Relaxed structures from a DFT study of one Ta atom on free-standing pristine monolayer 1H-MoS2

They can include metastable forms and reference structures, such as a clean host or a free molecule. Learned potentials proposed many of the starting structures, and made any amorphous part.

A slab (Mo27S54Ta, net moment 3 μB), relaxed in r2SCAN+rVV10:
82
Lattice="14.2758 8.2421 0 -14.2758 8.2421 0 0 0 17" pbc="T T F"
S 1.76 1.621 6.589
S -0.514 14.167 6.589
S -1.444 0.845 6.908
Ta -13.429 7.765 6.921
S -3.158 3.687 7.035
S 0.012 3.855 7.032
S 9.513 9.15 7.035
S -3.323 14.563 7.032
S -6.36 3.683 7.082
S 3.266 3.835 7.138
S -7.961 6.436 7.14
S -4.765 6.423 7.109
S 7.889 6.402 7.12
S -1.59 6.468 7.12
S 1.607 6.494 7.131
S -9.49 9.178 7.131
S -6.355 9.159 7.144
S 3.176 9.183 7.144
S 6.341 9.174 7.109
S -1.678 11.755 7.137
S -4.812 11.862 7.131
S 1.592 11.889 7.131
S 4.731 11.936 7.14
S 6.345 3.686 7.153
S 4.768 6.467 7.151
S -3.207 9.138 7.151
S -0.01 9.163 7.153
S -11.294 6.532 7.295
Mo -3.117 1.811 8.523
Mo 0.116 1.976 8.465
Mo -1.644 15.413 8.465
Mo 3.202 1.936 8.612
Mo -4.748 4.567 8.625
Mo -1.586 4.607 8.626
Mo 9.502 7.329 8.626
Mo 7.956 10.087 8.625
Mo -0.066 12.761 8.611
Mo -7.931 4.59 8.672
Mo 7.925 4.583 8.702
Mo 1.602 4.665 8.663
Mo 4.797 4.655 8.724
Mo -6.345 7.318 8.684
Mo -3.19 7.317 8.691
Mo 0.003 7.346 8.702
Mo -9.514 7.363 8.724
Mo 3.183 7.372 8.713
Mo 6.354 7.364 8.691
Mo -1.623 10.019 8.724
Mo -7.931 10.091 8.701
Mo -4.782 10.058 8.713
Mo 1.581 10.082 8.701
Mo 4.775 10.095 8.684
Mo -3.229 12.781 8.662
Mo 3.152 12.817 8.724
Mo -12.657 7.318 9.151
S -1.481 0.866 9.971
S -3.144 3.591 10.136
S 9.603 9.186 10.136
S 1.581 1.127 10.219
S -6.316 3.658 10.195
S 0 3.679 10.162
S 3.186 3.721 10.224
S -7.91 6.411 10.245
S -4.762 6.363 10.225
S -1.595 6.391 10.232
S 7.953 6.444 10.232
S 11.099 6.419 10.162
S -9.544 9.212 10.234
S 6.394 9.202 10.225
S -1.62 11.881 10.224
S 1.535 11.919 10.234
S 4.778 11.904 10.245
S -0.177 14.569 10.219
S 6.357 3.679 10.273
S 1.592 6.445 10.262
S 4.781 6.476 10.279
S -6.364 9.139 10.259
S -3.208 9.122 10.279
S 0.003 9.156 10.273
S 3.189 9.201 10.259
S -4.776 11.9 10.262
S -10.924 6.318 10.411

A slab (Mo27S54Ta, net moment 3 μB), relaxed in r2SCAN+rVV10:
82
Lattice="14.2758 8.2421 0 -14.2758 8.2421 0 0 0 17" pbc="T T F"
S 0.428 3.898 5.808
Ta -0.679 3.258 7.568
S -1.57 0.955 7.968
S -3.12 3.64 7.968
S 3.098 3.633 8.017
S 1.533 6.344 8.017
S -7.942 6.4 7.997
S -4.754 6.409 8.01
S 4.73 6.382 7.992
S 7.92 6.392 7.986
S -9.535 9.147 8.013
S -6.354 9.141 7.999
S -3.173 9.129 8.009
S -0.009 9.131 8.013
S 3.15 9.124 7.994
S 6.333 9.14 7.986
S 9.519 9.147 7.998
S -7.961 11.885 7.994
S -4.771 11.884 7.99
S -1.591 11.884 7.997
S 1.577 11.888 7.999
S 4.744 11.887 7.99
S 7.93 11.898 7.994
S -3.169 14.638 7.994
S 0.011 14.639 8.01
S 3.157 14.649 8.009
S 1.564 0.937 8.054
S -1.57 6.364 8.054
Mo 6.329 7.306 9.541
Mo 9.512 7.31 9.543
Mo 4.745 10.05 9.543
Mo 7.924 10.059 9.543
Mo -6.362 12.803 9.543
Mo -3.182 12.804 9.545
Mo 6.335 12.804 9.544
Mo 1.507 4.521 9.572
Mo -4.757 4.572 9.554
Mo 4.726 4.558 9.555
Mo -9.523 7.309 9.563
Mo -6.352 7.309 9.556
Mo -3.178 7.314 9.587
Mo -0.009 7.309 9.585
Mo 3.149 7.291 9.555
Mo -11.113 10.057 9.585
Mo -7.94 10.057 9.556
Mo -4.766 10.058 9.553
Mo -1.594 10.06 9.563
Mo 1.578 10.057 9.556
Mo 11.094 10.057 9.574
Mo -0.009 12.805 9.556
Mo 3.165 12.805 9.553
Mo -1.581 15.555 9.554
Mo 1.583 15.553 9.587
Mo 0.009 1.771 9.697
Mo -1.623 4.599 9.696
S 3.136 3.66 11.123
S 6.326 3.651 11.105
S -7.937 6.387 11.111
S -4.776 6.386 11.121
S 1.575 6.363 11.123
S 4.743 6.39 11.102
S 7.918 6.393 11.096
S -9.508 9.14 11.123
S -6.352 9.143 11.111
S 3.163 9.13 11.105
S 6.333 9.138 11.096
S 9.497 9.135 11.106
S -3.187 9.159 11.123
S -0.001 9.157 11.123
S -4.774 11.895 11.102
S -1.6 11.895 11.111
S 1.58 11.889 11.111
S 4.752 11.88 11.101
S 7.923 11.895 11.099
S -3.175 14.633 11.099
S -0.019 14.632 11.121
S 3.176 14.622 11.122
S -3.228 3.622 11.16
S -0.02 3.64 11.189
S -1.584 6.465 11.192
S -12.631 9.115 11.192
S 12.636 9.112 11.161
